Relaxed structures from a DFT study of S at the coincidence interface of Cu(111) with Ta-terminated rock-salt TaN(111)

They can include metastable forms and reference structures, such as a clean host or a free molecule. Learned potentials proposed many of the starting structures, and made any amorphous part.

A periodic cell (Cu90N27STa36), relaxed in r2SCAN with the first 31 atoms held:
154
Lattice="8.849 2.1896 0 -6.3207 6.5687 0 -0.1344 -0.0832 24.7872" pbc="T T T"
N 7.215 2.768 20.003
N 2.068 4.055 20.027
N 5.17 4.877 20.002
N -0.067 6.263 20.035
N 3.069 7.155 19.972
N 1.239 1.227 20.11
N 4.241 1.917 20.127
N -2.952 5.534 20.111
N -0.879 3.367 20.163
Ta 1.726 5.855 21.244
Ta 2.958 0.715 21.276
Ta 5.993 1.456 21.348
Ta 3.802 3.659 21.331
Ta 0.859 2.966 21.392
Ta -4.254 4.325 21.374
Ta -1.238 5.134 21.383
Ta -6.3 6.526 21.372
Ta -2.135 2.138 21.494
Cu 2.815 2.217 23.488
Cu 1.881 4.418 23.471
Cu -4.516 6.466 23.514
Cu 0.386 6.465 23.469
Cu 2.893 6.743 23.49
Cu -1.986 6.762 23.5
Cu 0.352 1.827 23.629
Cu 7.64 2.165 23.6
Cu 5.226 2.514 23.591
Cu -0.539 4.129 23.614
Cu -2.955 4.54 23.603
Cu 4.375 4.782 23.573
Cu -2.065 2.259 23.967
Cu 3.149 3.787 0.807
Cu -0.696 5.912 0.811
Cu 1.833 5.957 0.794
Cu 3.058 8.183 0.819
Cu 1.861 1.547 0.89
Cu 4.328 1.586 0.877
Cu 0.656 3.695 0.904
Cu -3.196 5.994 0.889
Cu 4.386 6.063 0.874
Cu 0.467 8.114 0.883
Cu -0.688 1.53 1.034
Cu -1.916 3.81 1.037
Cu 5.584 3.795 1.008
Cu 0.563 5.221 2.9
Cu 3.087 5.232 2.884
Cu -4.504 5.253 2.946
Cu -0.727 7.393 2.947
Cu 1.813 7.412 2.892
Cu 0.589 0.835 2.995
Cu 3.092 0.846 2.998
Cu -0.677 3.037 3.008
Cu 1.855 3.026 2.958
Cu 4.331 3.023 2.979
Cu 6.864 3.016 2.992
Cu 5.6 5.249 2.996
Cu -1.968 5.257 2.998
Cu -1.981 2.302 5.014
Cu 0.57 2.297 5.038
Cu 5.591 2.277 5.015
Cu 8.133 2.283 5.001
Cu -3.252 4.514 5.031
Cu -0.706 4.505 5.024
Cu 1.821 4.497 4.979
Cu 4.317 4.496 5.002
Cu 0.541 6.664 4.988
Cu 3.062 6.687 4.969
Cu 3.076 2.298 5.079
Cu -4.501 6.681 5.085
Cu -1.985 6.684 5.092
Cu -0.717 1.539 7.032
Cu 5.564 3.736 7.003
Cu -1.981 3.775 7.042
Cu 0.577 3.778 7.044
Cu 4.291 5.971 7.025
Cu 0.53 8.092 7.046
Cu 3.046 3.771 7.117
Cu -0.732 5.947 7.138
Cu 1.798 5.951 7.061
Cu 3.051 8.123 7.092
Cu 1.8 1.574 7.179
Cu 4.327 1.573 7.169
Cu -3.256 5.946 7.184
Cu 5.539 5.223 8.935
Cu -0.655 3.01 8.976
Cu 6.799 2.967 8.991
Cu 0.503 0.75 9.188
Cu 4.251 3.096 9.189
Cu -4.542 5.191 9.199
Cu 0.565 5.233 9.153
Cu 3.046 5.266 9.176
Cu -0.729 7.426 9.248
Cu 1.765 7.383 9.184
Cu 3.065 0.838 9.271
Cu 1.752 3.032 9.276
Cu -1.967 5.197 9.256
Cu -1.986 2.277 10.765
Cu -0.225 4.194 11.224
Cu 4.455 4.915 11.224
Cu 0.411 1.914 11.309
Cu 7.703 2.219 11.257
Cu 5.327 2.622 11.306
Cu -4.412 6.558 11.328
Cu 2.898 2.29 11.387
Cu 2.085 4.531 11.388
Cu 0.48 6.54 11.373
Cu -1.896 6.865 11.371
Cu 2.941 6.864 11.364
S -2.432 4.315 11.666
Ta -1.907 2.313 13.294
Ta 0.233 0.15 13.449
Ta -4.047 4.571 13.412
Ta 6.015 1.516 13.526
Ta 1.044 3.075 13.541
Ta 3.936 3.731 13.531
Ta 3.113 0.873 13.585
Ta -1.104 5.272 13.559
Ta 1.835 5.96 13.655
N 5.728 3.346 14.656
N 3.666 5.531 14.713
N 1.47 7.798 14.702
N -0.316 1.829 14.751
N -2.39 3.961 14.765
N -4.488 6.175 14.828
N 2.631 2.49 14.94
N 0.446 4.632 14.942
N -1.597 6.891 14.965
Ta 2.309 4.33 16.008
Ta 0.242 6.494 16.017
Ta 7.27 2.792 16.142
Ta 5.205 4.916 16.139
Ta 3.036 7.13 16.15
Ta 1.233 1.192 16.193
Ta 4.471 2.183 16.15
Ta -0.859 3.363 16.214
Ta -2.936 5.557 16.222
N 3.108 0.874 17.186
N 1.035 3.05 17.259
N -1.09 5.265 17.264
N 3.761 3.77 17.481
N 1.732 5.857 17.516
N -0.29 7.977 17.477
N -0.017 -0.033 17.616
N -4.233 4.334 17.59
N -2.113 2.153 17.659
Ta -0.274 1.837 18.712
Ta 2.541 2.347 18.708
Ta 5.41 3.087 18.712
Ta -2.37 4.007 18.706
Ta 0.353 4.531 18.703
Ta -4.463 6.222 18.669
Ta -1.755 6.794 18.703
Ta 3.375 5.33 18.894
Ta 1.254 7.527 18.896

A periodic cell (Cu90N27STa36), relaxed in r2SCAN with the first 31 atoms held:
154
Lattice="8.849 2.1896 0 -6.3207 6.5687 0 -0.1344 -0.0832 24.7872" pbc="T T T"
N 7.215 2.768 20.003
N 2.068 4.055 20.027
N 5.17 4.877 20.002
N -0.067 6.263 20.035
N 3.069 7.155 19.972
N 1.239 1.227 20.11
N 4.241 1.917 20.127
N -2.952 5.534 20.111
N -0.879 3.367 20.163
Ta 1.726 5.855 21.244
Ta 2.958 0.715 21.276
Ta 5.993 1.456 21.348
Ta 3.802 3.659 21.331
Ta 0.859 2.966 21.392
Ta -4.254 4.325 21.374
Ta -1.238 5.134 21.383
Ta -6.3 6.526 21.372
Ta -2.135 2.138 21.494
Cu 2.815 2.217 23.488
Cu 1.881 4.418 23.471
Cu -4.516 6.466 23.514
Cu 0.386 6.465 23.469
Cu 2.893 6.743 23.49
Cu -1.986 6.762 23.5
Cu 0.352 1.827 23.629
Cu 7.64 2.165 23.6
Cu 5.226 2.514 23.591
Cu -0.539 4.129 23.614
Cu -2.955 4.54 23.603
Cu 4.375 4.782 23.573
Cu -2.065 2.259 23.967
Cu 3.166 3.808 0.808
Cu -0.678 5.937 0.816
Cu -5.776 6.016 0.813
Cu 1.852 5.979 0.794
Cu 1.876 1.571 0.89
Cu 4.345 1.608 0.88
Cu 0.677 3.72 0.902
Cu -3.178 6.018 0.885
Cu 4.406 6.086 0.87
Cu 0.486 8.137 0.892
Cu -0.673 1.554 1.038
Cu -1.894 3.832 1.026
Cu 5.601 3.812 1.016
Cu -4.476 5.292 2.941
Cu 0.595 5.261 2.897
Cu 3.12 5.273 2.887
Cu 1.848 7.452 2.893
Cu 0.617 0.873 2.994
Cu 3.119 0.886 2.997
Cu -0.646 3.076 3.003
Cu 1.886 3.065 2.961
Cu 4.357 3.06 2.987
Cu 6.895 3.051 3.005
Cu -1.94 5.293 2.99
Cu 5.635 5.286 2.987
Cu -0.698 7.434 2.953
Cu 0.611 2.348 5.037
Cu 5.63 2.337 5.032
Cu 8.182 2.336 5.015
Cu -1.938 2.354 5.015
Cu -3.219 4.565 5.018
Cu -0.662 4.56 5.011
Cu 1.867 4.553 4.979
Cu 4.365 4.553 4.999
Cu 0.589 6.721 4.977
Cu 3.106 6.746 4.983
Cu 3.117 2.348 5.089
Cu -4.463 6.735 5.085
Cu -1.942 6.739 5.08
Cu -0.665 1.607 7.04
Cu 0.626 3.843 7.034
Cu 5.612 3.827 7.027
Cu -1.951 3.854 7.011
Cu 4.341 6.039 7.048
Cu 0.586 8.155 7.037
Cu 3.114 3.841 7.096
Cu -5.729 6.015 7.136
Cu -0.654 6.022 7.113
Cu 1.857 6.015 7.064
Cu 1.852 1.633 7.183
Cu 4.389 1.63 7.182
Cu -3.2 6.014 7.165
Cu -0.653 3.124 8.934
Cu 6.852 3.032 8.968
Cu 5.609 5.353 8.997
Cu 1.836 3.122 9.199
Cu 4.317 3.16 9.192
Cu -4.452 5.264 9.245
Cu -1.842 5.317 9.178
Cu 0.639 5.28 9.175
Cu 3.108 5.32 9.197
Cu 1.849 7.447 9.159
Cu 0.562 0.886 9.258
Cu 3.117 0.901 9.273
Cu -0.648 7.509 9.277
Cu -1.977 2.34 10.763
Cu 7.632 2.101 11.225
Cu -0.336 4.209 11.199
Cu 2.923 2.316 11.341
Cu 5.331 2.655 11.332
Cu -2.749 4.589 11.284
Cu 4.512 4.943 11.289
Cu 2.082 4.558 11.376
Cu -4.324 6.525 11.358
Cu 0.482 6.472 11.4
Cu -1.866 6.881 11.392
Cu 2.992 6.865 11.376
S 0.032 1.82 11.678
Ta -1.978 2.331 13.295
Ta 0.202 0.135 13.479
Ta 1.026 3.046 13.515
Ta 3.888 3.69 13.497
Ta -4.088 4.552 13.47
Ta -1.13 5.245 13.515
Ta 3.107 0.856 13.585
Ta 6.017 1.517 13.56
Ta 1.824 5.937 13.672
N 5.675 3.354 14.666
N -2.39 3.949 14.743
N 3.647 5.458 14.705
N -0.337 1.811 14.771
N -4.512 6.191 14.843
N 1.476 7.787 14.774
N 0.427 4.604 14.912
N -1.627 6.867 14.931
N 2.62 2.501 14.957
Ta 2.275 4.349 16.013
Ta 0.188 6.476 15.993
Ta 5.205 4.945 16.147
Ta 1.247 1.212 16.225
Ta 4.475 2.153 16.156
Ta 7.214 2.802 16.156
Ta -0.869 3.354 16.21
Ta -2.961 5.525 16.194
Ta 3.076 7.081 16.154
N 3.114 0.847 17.185
N 1.026 3.058 17.277
N -1.11 5.256 17.259
N 3.764 3.763 17.453
N 1.712 5.872 17.506
N -0.287 7.954 17.487
N -4.219 4.338 17.628
N -6.348 6.515 17.568
N -2.124 2.161 17.671
Ta -0.278 1.825 18.705
Ta 2.548 2.344 18.703
Ta 5.407 3.079 18.708
Ta -2.366 4.007 18.718
Ta 0.351 4.535 18.705
Ta -4.474 6.228 18.669
Ta -1.754 6.796 18.708
Ta 3.374 5.324 18.88
Ta 1.257 7.524 18.902

A periodic cell (Cu90N27STa36), relaxed in r2SCAN with the first 31 atoms held:
154
Lattice="8.849 2.1896 0 -6.3207 6.5687 0 -0.1344 -0.0832 24.7872" pbc="T T T"
N 7.215 2.768 20.003
N 2.068 4.055 20.027
N 5.17 4.877 20.002
N -0.067 6.263 20.035
N 3.069 7.155 19.972
N 1.239 1.227 20.11
N 4.241 1.917 20.127
N -2.952 5.534 20.111
N -0.879 3.367 20.163
Ta 1.726 5.855 21.244
Ta 2.958 0.715 21.276
Ta 5.993 1.456 21.348
Ta 3.802 3.659 21.331
Ta 0.859 2.966 21.392
Ta -4.254 4.325 21.374
Ta -1.238 5.134 21.383
Ta -6.3 6.526 21.372
Ta -2.135 2.138 21.494
Cu 2.815 2.217 23.488
Cu 1.881 4.418 23.471
Cu -4.516 6.466 23.514
Cu 0.386 6.465 23.469
Cu 2.893 6.743 23.49
Cu -1.986 6.762 23.5
Cu 0.352 1.827 23.629
Cu 7.64 2.165 23.6
Cu 5.226 2.514 23.591
Cu -0.539 4.129 23.614
Cu -2.955 4.54 23.603
Cu 4.375 4.782 23.573
Cu -2.065 2.259 23.967
Cu 3.172 3.781 0.802
Cu -0.674 5.909 0.817
Cu 1.855 5.949 0.793
Cu 3.079 8.175 0.818
Cu 1.882 1.54 0.886
Cu 4.352 1.581 0.879
Cu 0.679 3.688 0.898
Cu -3.174 5.99 0.888
Cu 4.409 6.056 0.876
Cu 0.491 8.105 0.888
Cu -0.672 1.521 1.027
Cu -1.895 3.807 1.035
Cu 5.608 3.784 1.017
Cu -4.466 5.241 2.944
Cu 0.602 5.208 2.899
Cu 3.125 5.219 2.888
Cu 1.853 7.4 2.89
Cu 0.622 0.825 2.985
Cu 3.129 0.838 2.997
Cu -0.643 3.022 2.997
Cu 1.895 3.017 2.953
Cu 4.367 3.012 2.984
Cu 6.902 3 2.999
Cu -1.933 5.248 2.998
Cu 5.639 5.237 2.998
Cu -0.69 7.384 2.953
Cu -1.932 2.284 5.014
Cu 0.626 2.288 5.021
Cu 5.637 2.269 5.029
Cu 8.191 2.264 5.003
Cu -3.204 4.496 5.031
Cu -0.652 4.484 5.009
Cu 1.878 4.478 4.989
Cu 4.37 4.479 5.011
Cu 0.598 6.649 4.977
Cu 3.115 6.669 4.972
Cu 3.129 2.28 5.086
Cu -4.453 6.664 5.073
Cu -1.934 6.67 5.09
Cu -0.632 1.537 7.005
Cu 5.625 3.74 7.035
Cu -1.916 3.76 7.033
Cu 4.35 5.95 7.037
Cu 0.596 8.074 7.025
Cu 3.127 3.731 7.134
Cu 0.638 3.755 7.054
Cu -5.724 5.902 7.11
Cu -0.649 5.92 7.099
Cu 1.86 5.921 7.061
Cu 1.862 1.54 7.161
Cu 4.393 1.546 7.186
Cu -3.201 5.919 7.177
Cu 6.928 2.97 8.924
Cu -0.603 2.989 8.999
Cu 5.621 5.265 8.975
Cu 0.572 0.713 9.182
Cu 1.827 2.991 9.239
Cu -1.846 5.214 9.19
Cu 0.628 5.178 9.196
Cu 3.092 5.204 9.154
Cu 1.825 7.341 9.163
Cu -0.636 7.384 9.206
Cu 3.119 0.809 9.267
Cu 4.382 3.033 9.256
Cu -4.452 5.143 9.271
Cu -1.948 2.294 10.772
Cu 7.676 2.151 11.182
Cu 4.399 5.039 11.229
Cu 0.396 1.869 11.298
Cu -0.403 4.153 11.269
Cu -2.795 4.555 11.318
Cu -1.895 6.807 11.343
Cu 2.861 2.248 11.355
Cu 2.004 4.485 11.371
Cu 0.473 6.448 11.374
Cu -4.391 6.504 11.371
Cu 2.912 6.866 11.392
S 5.369 3.027 11.683
Ta -2.005 2.315 13.302
Ta 0.127 0.12 13.461
Ta 5.949 1.524 13.466
Ta 0.999 3.047 13.518
Ta 3.863 3.697 13.533
Ta -4.155 4.497 13.506
Ta -1.18 5.266 13.506
Ta 3.058 0.844 13.566
Ta 1.773 5.922 13.682
N -0.377 1.827 14.724
N 5.633 3.302 14.724
N -2.426 3.946 14.733
N 1.358 7.78 14.746
N 0.34 4.592 14.85
N 3.602 5.44 14.84
N -4.535 6.196 14.779
N 2.611 2.495 14.946
N -1.61 6.901 14.937
Ta 2.157 4.327 15.985
Ta 0.219 6.408 16.006
Ta 3.055 7.187 16.148
Ta 1.196 1.192 16.162
Ta 4.439 2.144 16.216
Ta 7.25 2.814 16.166
Ta -0.9 3.362 16.193
Ta 5.252 4.935 16.178
Ta -2.976 5.549 16.165
N 3.058 0.843 17.171
N 0.999 3.028 17.272
N -1.143 5.265 17.254
N 3.738 3.81 17.413
N 1.745 5.879 17.506
N -0.266 7.955 17.46
N -0.02 -0.028 17.617
N -4.236 4.349 17.587
N -2.104 2.154 17.698
Ta -0.27 1.841 18.721
Ta 2.567 2.366 18.69
Ta 5.386 3.082 18.69
Ta -2.367 4.011 18.714
Ta 0.343 4.546 18.69
Ta -4.462 6.227 18.677
Ta -1.758 6.817 18.691
Ta 3.376 5.318 18.88
Ta 1.247 7.53 18.909

A periodic cell (Cu90N27STa36), relaxed in r2SCAN with the first 31 atoms held:
154
Lattice="8.849 2.1896 0 -6.3207 6.5687 0 -0.1344 -0.0832 24.7872" pbc="T T T"
N 7.215 2.768 20.003
N 2.068 4.055 20.027
N 5.17 4.877 20.002
N -0.067 6.263 20.035
N 3.069 7.155 19.972
N 1.239 1.227 20.11
N 4.241 1.917 20.127
N -2.952 5.534 20.111
N -0.879 3.367 20.163
Ta 1.726 5.855 21.244
Ta 2.958 0.715 21.276
Ta 5.993 1.456 21.348
Ta 3.802 3.659 21.331
Ta 0.859 2.966 21.392
Ta -4.254 4.325 21.374
Ta -1.238 5.134 21.383
Ta -6.3 6.526 21.372
Ta -2.135 2.138 21.494
Cu 2.815 2.217 23.488
Cu 1.881 4.418 23.471
Cu -4.516 6.466 23.514
Cu 0.386 6.465 23.469
Cu 2.893 6.743 23.49
Cu -1.986 6.762 23.5
Cu 0.352 1.827 23.629
Cu 7.64 2.165 23.6
Cu 5.226 2.514 23.591
Cu -0.539 4.129 23.614
Cu -2.955 4.54 23.603
Cu 4.375 4.782 23.573
Cu -2.065 2.259 23.967
Cu 3.158 3.79 0.812
Cu -0.685 5.918 0.821
Cu 1.845 5.96 0.802
Cu 3.069 8.185 0.824
Cu 1.87 1.553 0.894
Cu 4.341 1.59 0.883
Cu 0.666 3.703 0.91
Cu -3.186 5.998 0.894
Cu 4.395 6.063 0.882
Cu 0.483 8.117 0.896
Cu -0.681 1.536 1.041
Cu -1.906 3.812 1.041
Cu 5.598 3.795 1.021
Cu 0.582 5.23 2.917
Cu 3.105 5.235 2.905
Cu 1.838 7.418 2.911
Cu 0.604 0.842 3.002
Cu 3.109 0.854 3.001
Cu -0.659 3.044 3.019
Cu 1.872 3.034 2.971
Cu 4.35 3.03 2.993
Cu 6.885 3.019 3.014
Cu -4.485 5.255 2.958
Cu -1.951 5.261 3.005
Cu 5.62 5.252 3.01
Cu -0.705 7.402 2.963
Cu -1.954 2.308 5.035
Cu 5.618 2.294 5.049
Cu 8.167 2.292 5.03
Cu -0.682 4.512 5.039
Cu 1.839 4.503 5.009
Cu 4.347 4.5 5.028
Cu 0.576 6.683 5.006
Cu 3.096 6.686 5.002
Cu 0.592 2.308 5.058
Cu 3.103 2.305 5.086
Cu -3.227 4.514 5.051
Cu -4.479 6.689 5.081
Cu -1.958 6.692 5.088
Cu -0.686 1.557 7.071
Cu -1.954 3.782 7.073
Cu 0.585 3.781 7.096
Cu 3.072 3.776 7.121
Cu 5.601 3.768 7.066
Cu -5.749 5.932 7.12
Cu -0.675 5.971 7.12
Cu 1.833 5.956 7.096
Cu 4.336 5.964 7.088
Cu 0.573 8.12 7.085
Cu 1.837 1.578 7.171
Cu 4.364 1.573 7.174
Cu -3.228 5.957 7.17
Cu 6.85 2.966 9.048
Cu -0.639 3.039 9.065
Cu 5.574 5.28 9.062
Cu 0.582 0.738 9.184
Cu 4.251 3.072 9.181
Cu 0.597 5.238 9.215
Cu 3.07 5.244 9.22
Cu -1.878 5.293 9.176
Cu 1.823 7.384 9.215
Cu 3.095 0.845 9.27
Cu 1.773 3.026 9.271
Cu -4.46 5.184 9.269
Cu -0.682 7.458 9.274
S -1.982 2.28 10.734
Cu 0.438 1.926 11.311
Cu 7.721 2.186 11.306
Cu 5.316 2.576 11.321
Cu -0.375 4.229 11.3
Cu -2.817 4.572 11.298
Cu 4.448 4.899 11.334
Cu 2.914 2.297 11.368
Cu 2.016 4.506 11.402
Cu -4.403 6.543 11.362
Cu 0.482 6.529 11.406
Cu -1.89 6.809 11.375
Cu 2.98 6.839 11.405
Ta -1.956 2.326 13.144
Ta 0.213 0.147 13.491
Ta 3.901 3.684 13.548
Ta -4.101 4.548 13.515
Ta -1.16 5.258 13.537
Ta 3.097 0.863 13.573
Ta 5.991 1.511 13.569
Ta 1.018 3.057 13.553
Ta 1.806 5.938 13.688
N 5.719 3.369 14.627
N -0.378 1.834 14.706
N -2.389 3.911 14.704
N 3.642 5.459 14.745
N 1.443 7.801 14.728
N -4.497 6.203 14.838
N 0.391 4.615 14.902
N -1.628 6.88 14.95
N 2.617 2.481 14.95
Ta 2.245 4.324 15.985
Ta 0.205 6.469 15.993
Ta 4.463 2.16 16.149
Ta 7.241 2.818 16.13
Ta 5.235 4.926 16.131
Ta 3.051 7.134 16.125
Ta 1.228 1.224 16.182
Ta -0.875 3.358 16.186
Ta -2.931 5.537 16.183
N 3.092 0.85 17.177
N 1.018 3.056 17.276
N -1.102 5.261 17.265
N 3.757 3.787 17.437
N 1.735 5.873 17.493
N -0.281 7.969 17.468
N -4.237 4.343 17.58
N -6.339 6.526 17.58
N -2.112 2.157 17.671
Ta -0.27 1.828 18.709
Ta 2.557 2.353 18.699
Ta 5.398 3.081 18.703
Ta -2.377 4.014 18.709
Ta 0.348 4.536 18.699
Ta -4.464 6.228 18.669
Ta -1.756 6.805 18.703
Ta 3.381 5.32 18.886
Ta 1.248 7.531 18.9

A periodic cell (Cu90N27STa36), relaxed in r2SCAN with the first 31 atoms held:
154
Lattice="8.849 2.1896 0 -6.3207 6.5687 0 -0.1344 -0.0832 24.7872" pbc="T T T"
N 7.215 2.768 20.003
N 2.068 4.055 20.027
N 5.17 4.877 20.002
N -0.067 6.263 20.035
N 3.069 7.155 19.972
N 1.239 1.227 20.11
N 4.241 1.917 20.127
N -2.952 5.534 20.111
N -0.879 3.367 20.163
Ta 1.726 5.855 21.244
Ta 2.958 0.715 21.276
Ta 5.993 1.456 21.348
Ta 3.802 3.659 21.331
Ta 0.859 2.966 21.392
Ta -4.254 4.325 21.374
Ta -1.238 5.134 21.383
Ta -6.3 6.526 21.372
Ta -2.135 2.138 21.494
Cu 2.815 2.217 23.488
Cu 1.881 4.418 23.471
Cu -4.516 6.466 23.514
Cu 0.386 6.465 23.469
Cu 2.893 6.743 23.49
Cu -1.986 6.762 23.5
Cu 0.352 1.827 23.629
Cu 7.64 2.165 23.6
Cu 5.226 2.514 23.591
Cu -0.539 4.129 23.614
Cu -2.955 4.54 23.603
Cu 4.375 4.782 23.573
Cu -2.065 2.259 23.967
Cu 3.149 3.803 0.807
Cu -0.696 5.93 0.809
Cu -5.79 6.01 0.811
Cu 1.836 5.973 0.793
Cu 1.86 1.565 0.888
Cu 4.328 1.602 0.873
Cu 0.658 3.713 0.906
Cu -3.194 6.01 0.885
Cu 4.386 6.079 0.869
Cu 0.468 8.131 0.885
Cu -0.688 1.547 1.034
Cu -1.914 3.824 1.03
Cu 5.583 3.81 1.009
Cu -4.504 5.279 2.938
Cu 0.563 5.252 2.895
Cu 3.087 5.259 2.888
Cu -0.725 7.424 2.945
Cu 1.821 7.443 2.888
Cu 0.588 0.865 2.988
Cu 3.093 0.877 2.988
Cu 6.866 3.043 2.995
Cu -0.677 3.064 3.007
Cu 1.856 3.054 2.958
Cu 4.332 3.052 2.977
Cu -1.969 5.282 2.987
Cu 5.6 5.277 2.989
Cu -1.988 2.341 5.01
Cu 0.569 2.337 5.035
Cu 5.595 2.325 5.023
Cu 8.141 2.323 5.004
Cu -3.254 4.547 5.024
Cu -0.705 4.543 5.015
Cu 1.814 4.534 4.982
Cu 4.318 4.533 5.004
Cu 0.553 6.709 4.971
Cu 3.068 6.721 4.974
Cu 3.08 2.338 5.072
Cu -4.5 6.72 5.06
Cu -1.981 6.724 5.066
Cu -0.732 1.599 7.017
Cu -1.985 3.821 7.039
Cu 5.559 3.806 7.036
Cu 4.298 6.005 7.043
Cu 0.54 8.143 7.04
Cu 1.802 1.615 7.141
Cu 4.342 1.619 7.14
Cu 0.557 3.817 7.063
Cu 3.038 3.817 7.114
Cu -5.782 5.972 7.088
Cu -3.25 5.996 7.139
Cu -0.704 6.006 7.093
Cu 1.8 5.989 7.061
Cu -0.705 3.05 9.017
Cu 6.801 3.018 8.985
Cu 5.553 5.312 9.016
Cu 0.473 0.826 9.108
Cu 3.066 0.902 9.2
Cu 4.245 3.13 9.182
Cu -4.507 5.252 9.184
Cu -1.908 5.285 9.15
Cu 0.57 5.257 9.16
Cu 3.043 5.306 9.189
Cu 1.773 7.429 9.169
Cu -0.727 7.483 9.24
Cu 1.74 3.05 9.254
Cu -2.045 2.273 10.825
Cu 0.35 2.01 11.24
Cu 7.643 2.233 11.237
Cu -0.462 4.271 11.223
Cu -2.828 4.492 11.243
Cu 5.281 2.592 11.296
Cu 4.398 4.873 11.271
Cu -1.875 6.82 11.341
Cu 2.883 2.343 11.355
Cu 1.942 4.516 11.37
Cu 0.48 6.548 11.375
Cu 2.921 6.84 11.352
S -4.291 6.297 11.704
Ta -1.949 2.347 13.304
Ta 0.209 0.18 13.405
Ta 5.991 1.522 13.525
Ta 1.013 3.058 13.526
Ta 3.905 3.695 13.521
Ta -4.061 4.503 13.512
Ta -1.133 5.253 13.533
Ta 3.116 0.871 13.596
Ta 1.824 5.949 13.666
N -0.332 1.817 14.749
N 5.7 3.336 14.662
N 1.464 7.809 14.682
N -2.393 3.95 14.783
N 3.639 5.472 14.79
N -4.518 6.184 14.825
N 0.409 4.635 14.9
N 2.621 2.499 14.951
N -1.603 6.888 14.96
Ta 2.235 4.339 16.006
Ta 0.24 6.49 16.027
Ta 7.263 2.785 16.144
Ta 1.224 1.186 16.197
Ta 4.472 2.17 16.162
Ta -0.869 3.362 16.211
Ta 5.239 4.896 16.159
Ta -2.941 5.56 16.218
Ta 3.001 7.138 16.153
N 3.101 0.869 17.188
N 1.021 3.039 17.267
N -1.098 5.265 17.261
N 3.75 3.783 17.445
N 1.725 5.857 17.533
N -0.29 7.973 17.49
N -0.021 -0.032 17.621
N -4.239 4.332 17.57
N -2.101 2.147 17.673
Ta -0.273 1.842 18.719
Ta 2.55 2.355 18.7
Ta 5.398 3.092 18.705
Ta -2.376 4.006 18.705
Ta 0.351 4.531 18.708
Ta -4.462 6.218 18.668
Ta -1.757 6.795 18.705
Ta 3.379 5.326 18.883
Ta 1.252 7.53 18.908
